Relaxed structures from a DFT study of Al(N(CH3)2)3 adsorbed on Al-terminated θ-CuAl2(001)

They can include metastable forms and reference structures, such as a clean host or a free molecule. Learned potentials proposed many of the starting structures, and made any amorphous part.

A slab (Al81C6Cu30H18N3), relaxed in rev-vdW-DF2 with the first 60 atoms held:
138
Lattice="13.5152 0 0 0 13.5152 0 0 0 27.5" pbc="T T F"
Al 2.275 0.068 6
Al 5.474 0.428 6
Al 13.447 2.275 6
Al 3.131 2.635 6
Al 7.681 2.771 6
Al 10.88 3.131 6
Al 5.338 4.978 6
Al 8.537 5.338 6
Al 13.087 5.474 6
Al 2.771 5.834 6
Al 10.744 7.681 6
Al 0.428 8.041 6
Al 4.978 8.177 6
Al 8.177 8.537 6
Al 2.635 10.384 6
Al 5.834 10.744 6
Al 10.384 10.88 6
Al 0.068 11.24 6
Al 8.041 13.087 6
Al 11.24 13.447 6
Cu 0 0 7.218
Cu 9.461 1.352 7.218
Cu 5.406 2.703 7.218
Cu 1.352 4.055 7.218
Cu 10.812 5.406 7.218
Cu 6.758 6.758 7.218
Cu 2.703 8.109 7.218
Cu 12.164 9.461 7.218
Cu 8.109 10.812 7.218
Cu 4.055 12.164 7.218
Al 3.987 0.924 8.435
Al 7.186 1.284 8.435
Al 11.736 1.419 8.435
Al 1.419 1.779 8.435
Al 9.393 3.627 8.435
Al 12.591 3.987 8.435
Al 3.627 4.122 8.435
Al 6.826 4.482 8.435
Al 1.284 6.33 8.435
Al 4.482 6.69 8.435
Al 9.033 6.826 8.435
Al 12.232 7.186 8.435
Al 6.69 9.033 8.435
Al 9.889 9.393 8.435
Al 0.924 9.529 8.435
Al 4.122 9.889 8.435
Al 12.096 11.736 8.435
Al 1.779 12.096 8.435
Al 6.33 12.232 8.435
Al 9.529 12.591 8.435
Cu 0 0 9.653
Cu 9.461 1.352 9.653
Cu 5.406 2.703 9.653
Cu 1.352 4.055 9.653
Cu 10.812 5.406 9.653
Cu 6.758 6.758 9.653
Cu 2.703 8.109 9.653
Cu 12.164 9.461 9.653
Cu 8.109 10.812 9.653
Cu 4.055 12.164 9.653
Al 2.299 0.082 10.809
Al 13.447 2.273 10.829
Al 3.129 2.596 10.786
Al 7.675 2.76 10.835
Al 10.904 3.116 10.802
Al 5.323 4.969 10.808
Al 8.532 5.296 10.803
Al 13.091 5.484 10.813
Al 2.791 5.825 10.802
Al 10.738 7.677 10.814
Al 0.42 8.021 10.812
Al 4.992 8.194 10.793
Al 8.213 8.518 10.788
Al 2.612 10.405 10.806
Al 5.833 10.746 10.798
Al 10.395 10.89 10.808
Al 0.083 11.235 10.806
Al 7.978 13.09 10.803
Al 11.239 13.427 10.796
Al 5.443 0.426 10.883
Cu 0.003 0.011 12.114
Cu 9.454 1.333 12.108
Cu 5.396 2.67 12.128
Cu 1.345 4.046 12.114
Cu 10.81 5.394 12.123
Cu 6.76 6.72 12.109
Cu 2.692 8.096 12.118
Cu 12.172 9.452 12.121
Cu 8.112 10.808 12.12
Cu 4.091 12.196 12.202
Al 7.162 1.073 13.017
Al 1.572 1.733 13.026
Al 3.632 4.155 13.038
Al 6.676 8.97 13.038
Al 4.17 9.823 13.006
Al 9.63 12.56 13.021
Al 11.733 1.448 13.086
Al 9.364 3.612 13.088
Al 12.575 3.928 13.085
Al 6.88 4.438 13.074
Al 1.246 6.321 13.085
Al 4.47 6.635 13.084
Al 9.04 6.852 13.082
Al 12.279 7.162 13.084
Al 9.889 9.332 13.073
Al 0.945 9.589 13.075
Al 12.108 11.732 13.105
Al 1.762 12.079 13.075
Al 4.071 0.935 13.383
Al 6.242 11.771 13.392
Al 6.327 0.296 15.397
N 4.484 0.957 15.388
H 5.37 2.904 15.431
N 6.319 11.836 15.396
H 8.454 12.004 15.48
H 8.969 1.47 15.666
H 3.591 2.88 15.653
H 7.823 10.352 15.719
H 4.302 11.195 15.656
H 3.178 12.807 15.68
C 4.536 2.356 15.892
C 7.639 11.42 15.937
C 3.396 0.27 16.126
H 2.471 0.87 16.071
H 5.527 9.995 16.111
C 5.285 11.072 16.127
C 8.634 1.428 16.715
N 7.274 0.936 16.8
H 4.673 2.37 16.986
H 7.676 11.583 17.027
H 8.731 2.451 17.136
H 3.656 0.133 17.19
H 5.224 11.398 17.181
H 9.348 0.78 17.27
H 5.776 0.481 18.223
C 6.805 0.875 18.168
H 6.801 1.874 18.655
H 7.44 0.217 18.801

A slab (Al81C6Cu30H18N3), relaxed in rev-vdW-DF2 with the first 60 atoms held:
138
Lattice="13.5152 0 0 0 13.5152 0 0 0 27.5" pbc="T T F"
Al 2.275 0.068 6
Al 5.474 0.428 6
Al 13.447 2.275 6
Al 3.131 2.635 6
Al 7.681 2.771 6
Al 10.88 3.131 6
Al 5.338 4.978 6
Al 8.537 5.338 6
Al 13.087 5.474 6
Al 2.771 5.834 6
Al 10.744 7.681 6
Al 0.428 8.041 6
Al 4.978 8.177 6
Al 8.177 8.537 6
Al 2.635 10.384 6
Al 5.834 10.744 6
Al 10.384 10.88 6
Al 0.068 11.24 6
Al 8.041 13.087 6
Al 11.24 13.447 6
Cu 0 0 7.218
Cu 9.461 1.352 7.218
Cu 5.406 2.703 7.218
Cu 1.352 4.055 7.218
Cu 10.812 5.406 7.218
Cu 6.758 6.758 7.218
Cu 2.703 8.109 7.218
Cu 12.164 9.461 7.218
Cu 8.109 10.812 7.218
Cu 4.055 12.164 7.218
Al 3.987 0.924 8.435
Al 7.186 1.284 8.435
Al 11.736 1.419 8.435
Al 1.419 1.779 8.435
Al 9.393 3.627 8.435
Al 12.591 3.987 8.435
Al 3.627 4.122 8.435
Al 6.826 4.482 8.435
Al 1.284 6.33 8.435
Al 4.482 6.69 8.435
Al 9.033 6.826 8.435
Al 12.232 7.186 8.435
Al 6.69 9.033 8.435
Al 9.889 9.393 8.435
Al 0.924 9.529 8.435
Al 4.122 9.889 8.435
Al 12.096 11.736 8.435
Al 1.779 12.096 8.435
Al 6.33 12.232 8.435
Al 9.529 12.591 8.435
Cu 0 0 9.653
Cu 9.461 1.352 9.653
Cu 5.406 2.703 9.653
Cu 1.352 4.055 9.653
Cu 10.812 5.406 9.653
Cu 6.758 6.758 9.653
Cu 2.703 8.109 9.653
Cu 12.164 9.461 9.653
Cu 8.109 10.812 9.653
Cu 4.055 12.164 9.653
Al 2.289 0.084 10.793
Al 5.51 0.409 10.788
Al 13.424 2.296 10.805
Al 3.13 2.636 10.797
Al 7.692 2.781 10.809
Al 10.895 3.127 10.807
Al 5.275 4.981 10.802
Al 8.536 5.317 10.797
Al 13.11 5.488 10.809
Al 10.743 7.679 10.829
Al 0.426 8.001 10.786
Al 4.972 8.165 10.835
Al 8.2 8.522 10.802
Al 2.62 10.375 10.809
Al 5.829 10.702 10.803
Al 10.388 10.89 10.812
Al 0.088 11.231 10.802
Al 8.035 13.083 10.814
Al 11.232 13.427 10.812
Al 2.74 5.832 10.883
Cu 9.469 1.343 12.122
Cu 5.408 2.699 12.12
Cu 10.815 5.417 12.115
Cu 6.751 6.738 12.108
Cu 2.694 8.076 12.128
Cu 12.158 9.451 12.114
Cu 8.107 10.8 12.123
Cu 4.057 12.126 12.109
Cu 13.504 13.502 12.117
Cu 1.387 4.087 12.201
Al 3.973 0.86 13.037
Al 1.466 1.713 13.004
Al 6.925 4.45 13.023
Al 4.459 6.477 13.018
Al 12.386 7.138 13.027
Al 0.929 9.56 13.037
Al 7.185 1.224 13.073
Al 11.757 1.48 13.075
Al 9.405 3.623 13.105
Al 12.575 3.97 13.076
Al 9.03 6.855 13.085
Al 6.662 9.017 13.089
Al 9.872 9.335 13.086
Al 4.178 9.843 13.074
Al 12.058 11.727 13.085
Al 1.767 12.04 13.084
Al 6.337 12.258 13.082
Al 9.576 12.568 13.084
Al 3.536 3.66 13.391
Al 1.369 6.342 13.385
N 3.605 3.72 15.395
Al 3.626 5.696 15.398
N 1.786 6.368 15.39
H 2.689 8.308 15.424
H 5.741 3.866 15.485
H 1.58 3.098 15.643
H 5.091 2.222 15.727
H 0.466 4.716 15.692
H 6.282 6.837 15.666
H 0.909 8.3 15.65
C 4.918 3.292 15.941
C 1.851 7.769 15.889
H 2.791 1.887 16.104
C 2.559 2.965 16.12
C 0.694 5.694 16.133
H 13.289 6.302 16.076
C 5.946 6.8 16.715
N 4.579 6.328 16.8
H 4.953 3.457 17.031
H 1.99 7.786 16.983
H 6.057 7.822 17.135
H 2.496 3.292 17.174
H 0.954 5.559 17.197
H 6.65 6.143 17.271
H 3.074 5.895 18.222
C 4.108 6.276 18.168
H 4.117 7.275 18.653
H 4.735 5.611 18.802

A slab (Al81C6Cu30H18N3), relaxed in rev-vdW-DF2 with the first 60 atoms held:
138
Lattice="13.5152 0 0 0 13.5152 0 0 0 27.5" pbc="T T F"
Al 2.275 0.068 6
Al 5.474 0.428 6
Al 13.447 2.275 6
Al 3.131 2.635 6
Al 7.681 2.771 6
Al 10.88 3.131 6
Al 5.338 4.978 6
Al 8.537 5.338 6
Al 13.087 5.474 6
Al 2.771 5.834 6
Al 10.744 7.681 6
Al 0.428 8.041 6
Al 4.978 8.177 6
Al 8.177 8.537 6
Al 2.635 10.384 6
Al 5.834 10.744 6
Al 10.384 10.88 6
Al 0.068 11.24 6
Al 8.041 13.087 6
Al 11.24 13.447 6
Cu 0 0 7.218
Cu 9.461 1.352 7.218
Cu 5.406 2.703 7.218
Cu 1.352 4.055 7.218
Cu 10.812 5.406 7.218
Cu 6.758 6.758 7.218
Cu 2.703 8.109 7.218
Cu 12.164 9.461 7.218
Cu 8.109 10.812 7.218
Cu 4.055 12.164 7.218
Al 3.987 0.924 8.435
Al 7.186 1.284 8.435
Al 11.736 1.419 8.435
Al 1.419 1.779 8.435
Al 9.393 3.627 8.435
Al 12.591 3.987 8.435
Al 3.627 4.122 8.435
Al 6.826 4.482 8.435
Al 1.284 6.33 8.435
Al 4.482 6.69 8.435
Al 9.033 6.826 8.435
Al 12.232 7.186 8.435
Al 6.69 9.033 8.435
Al 9.889 9.393 8.435
Al 0.924 9.529 8.435
Al 4.122 9.889 8.435
Al 12.096 11.736 8.435
Al 1.779 12.096 8.435
Al 6.33 12.232 8.435
Al 9.529 12.591 8.435
Cu 0 0 9.653
Cu 9.461 1.352 9.653
Cu 5.406 2.703 9.653
Cu 1.352 4.055 9.653
Cu 10.812 5.406 9.653
Cu 6.758 6.758 9.653
Cu 2.703 8.109 9.653
Cu 12.164 9.461 9.653
Cu 8.109 10.812 9.653
Cu 4.055 12.164 9.653
Al 2.302 0.104 10.792
Al 5.49 0.398 10.796
Al 13.439 2.285 10.82
Al 3.14 2.636 10.829
Al 7.673 2.759 10.849
Al 10.893 3.116 10.811
Al 5.327 4.992 10.81
Al 8.523 5.308 10.791
Al 13.101 5.491 10.814
Al 2.797 5.839 10.814
Al 10.693 7.684 10.781
Al 0.428 8.023 10.8
Al 5.004 8.256 10.792
Al 8.136 8.552 10.842
Al 2.678 10.377 10.841
Al 10.379 10.917 10.799
Al 0.109 11.227 10.786
Al 8.008 13.07 10.799
Al 11.226 13.44 10.81
Al 5.84 10.765 10.923
Cu 13.511 0.02 12.118
Cu 9.423 1.346 12.135
Cu 5.424 2.694 12.137
Cu 1.369 4.065 12.137
Cu 10.829 5.393 12.112
Cu 6.761 6.803 12.122
Cu 2.726 8.15 12.13
Cu 12.157 9.472 12.108
Cu 8.091 10.789 12.139
Cu 4.057 12.14 12.131
Al 7.088 1.005 13.024
Al 9.884 9.303 12.996
Al 1.74 12.056 12.999
Al 3.999 0.903 13.104
Al 11.715 1.445 13.093
Al 1.516 1.758 13.068
Al 9.338 3.652 13.075
Al 12.584 3.92 13.073
Al 3.678 4.225 13.082
Al 6.857 4.503 13.085
Al 1.256 6.364 13.077
Al 4.501 6.737 13.061
Al 9.055 6.818 13.057
Al 12.271 7.181 13.061
Al 0.912 9.572 13.05
Al 12.03 11.769 13.059
Al 9.524 12.58 13.096
Al 6.781 9 13.38
Al 4.019 9.935 13.382
Al 6.235 11.967 13.448
N 6.979 9.009 15.401
N 3.863 10.052 15.406
H 8.55 10.452 15.515
H 3.471 12.148 15.531
H 5.759 7.271 15.608
H 3.795 7.928 15.597
Al 5.771 10.58 15.623
H 9.073 8.754 15.744
H 2.033 11.101 15.749
H 7.491 6.998 15.887
H 2.243 8.745 15.869
C 6.665 7.715 16.044
C 3.333 8.824 16.036
C 8.272 9.484 15.96
C 3.111 11.203 15.969
H 6.692 13.168 16.526
H 6.517 7.836 17.131
H 3.515 8.823 17.125
H 8.193 9.62 17.052
H 3.252 11.26 17.062
N 6.019 11.314 17.263
C 6.508 12.659 17.485
H 7.46 12.666 18.059
H 5.783 13.275 18.06
H 5.394 9.598 18.329
C 5.764 10.621 18.507
H 6.678 10.533 19.135
H 5.004 11.14 19.131

A slab (Al81C6Cu30H18N3), relaxed in rev-vdW-DF2 with the first 60 atoms held:
138
Lattice="13.5152 0 0 0 13.5152 0 0 0 27.5" pbc="T T F"
Al 2.275 0.068 6
Al 5.474 0.428 6
Al 13.447 2.275 6
Al 3.131 2.635 6
Al 7.681 2.771 6
Al 10.88 3.131 6
Al 5.338 4.978 6
Al 8.537 5.338 6
Al 13.087 5.474 6
Al 2.771 5.834 6
Al 10.744 7.681 6
Al 0.428 8.041 6
Al 4.978 8.177 6
Al 8.177 8.537 6
Al 2.635 10.384 6
Al 5.834 10.744 6
Al 10.384 10.88 6
Al 0.068 11.24 6
Al 8.041 13.087 6
Al 11.24 13.447 6
Cu 0 0 7.218
Cu 9.461 1.352 7.218
Cu 5.406 2.703 7.218
Cu 1.352 4.055 7.218
Cu 10.812 5.406 7.218
Cu 6.758 6.758 7.218
Cu 2.703 8.109 7.218
Cu 12.164 9.461 7.218
Cu 8.109 10.812 7.218
Cu 4.055 12.164 7.218
Al 3.987 0.924 8.435
Al 7.186 1.284 8.435
Al 11.736 1.419 8.435
Al 1.419 1.779 8.435
Al 9.393 3.627 8.435
Al 12.591 3.987 8.435
Al 3.627 4.122 8.435
Al 6.826 4.482 8.435
Al 1.284 6.33 8.435
Al 4.482 6.69 8.435
Al 9.033 6.826 8.435
Al 12.232 7.186 8.435
Al 6.69 9.033 8.435
Al 9.889 9.393 8.435
Al 0.924 9.529 8.435
Al 4.122 9.889 8.435
Al 12.096 11.736 8.435
Al 1.779 12.096 8.435
Al 6.33 12.232 8.435
Al 9.529 12.591 8.435
Cu 0 0 9.653
Cu 9.461 1.352 9.653
Cu 5.406 2.703 9.653
Cu 1.352 4.055 9.653
Cu 10.812 5.406 9.653
Cu 6.758 6.758 9.653
Cu 2.703 8.109 9.653
Cu 12.164 9.461 9.653
Cu 8.109 10.812 9.653
Cu 4.055 12.164 9.653
Al 2.278 0.094 10.806
Al 5.495 0.425 10.811
Al 13.423 2.289 10.802
Al 3.119 2.634 10.832
Al 7.677 2.831 10.783
Al 10.877 3.142 10.827
Al 5.352 4.996 10.817
Al 13.081 5.49 10.821
Al 2.809 5.832 10.771
Al 10.743 7.668 10.785
Al 0.426 8.018 10.819
Al 4.975 8.141 10.846
Al 8.227 8.507 10.761
Al 2.623 10.379 10.812
Al 5.825 10.706 10.787
Al 10.394 10.872 10.84
Al 0.087 11.226 10.809
Al 8.027 13.095 10.808
Al 11.232 13.419 10.805
Al 8.514 5.372 10.895
Cu 9.46 1.351 12.119
Cu 5.369 2.693 12.098
Cu 1.37 4.068 12.13
Cu 6.77 6.772 12.118
Cu 12.169 9.45 12.126
Cu 8.149 10.807 12.115
Cu 4.066 12.175 12.121
Cu -0.001 13.508 12.116
Cu 10.752 5.415 12.178
Cu 2.758 8.065 12.182
Al 9.202 3.638 12.995
Al 3.704 4.394 12.979
Al 6.681 9.07 12.982
Al 9.841 9.132 12.99
Al 4.19 9.901 13.048
Al 3.914 0.94 13.081
Al 7.163 1.278 13.076
Al 11.759 1.472 13.069
Al 1.431 1.775 13.092
Al 12.589 3.962 13.089
Al 1.218 6.345 13.073
Al 12.22 7.175 13.118
Al 0.944 9.548 13.082
Al 12.055 11.742 13.08
Al 1.769 12.043 13.07
Al 6.371 12.275 13.066
Al 9.576 12.588 13.09
Al 6.605 4.46 13.249
Al 8.878 6.681 13.473
Al 4.678 6.896 13.495
N 8.418 6.498 15.446
Al 6.6 5.636 15.521
N 5.036 6.909 15.504
H 7.995 8.587 15.619
H 9.218 4.533 15.72
H 5.933 8.841 15.689
H 3.805 5.181 15.804
H 10.402 5.858 15.928
H 2.958 6.748 15.986
H 6.505 2.818 16.072
C 9.357 5.551 16.113
C 8.559 7.802 16.141
H 4.21 8.787 16.101
C 3.904 6.209 16.179
H 9.616 8.12 16.166
C 5.161 8.227 16.169
C 6.519 3.23 17.095
N 6.502 4.677 17.062
H 9.177 5.526 17.2
H 8.197 7.729 17.182
H 5.407 8.105 17.238
H 4.071 6.164 17.267
H 5.638 2.816 17.632
H 7.423 2.83 17.606
C 6.501 5.244 18.391
H 6.492 6.346 18.359
H 5.616 4.926 18.985
H 7.396 4.943 18.982
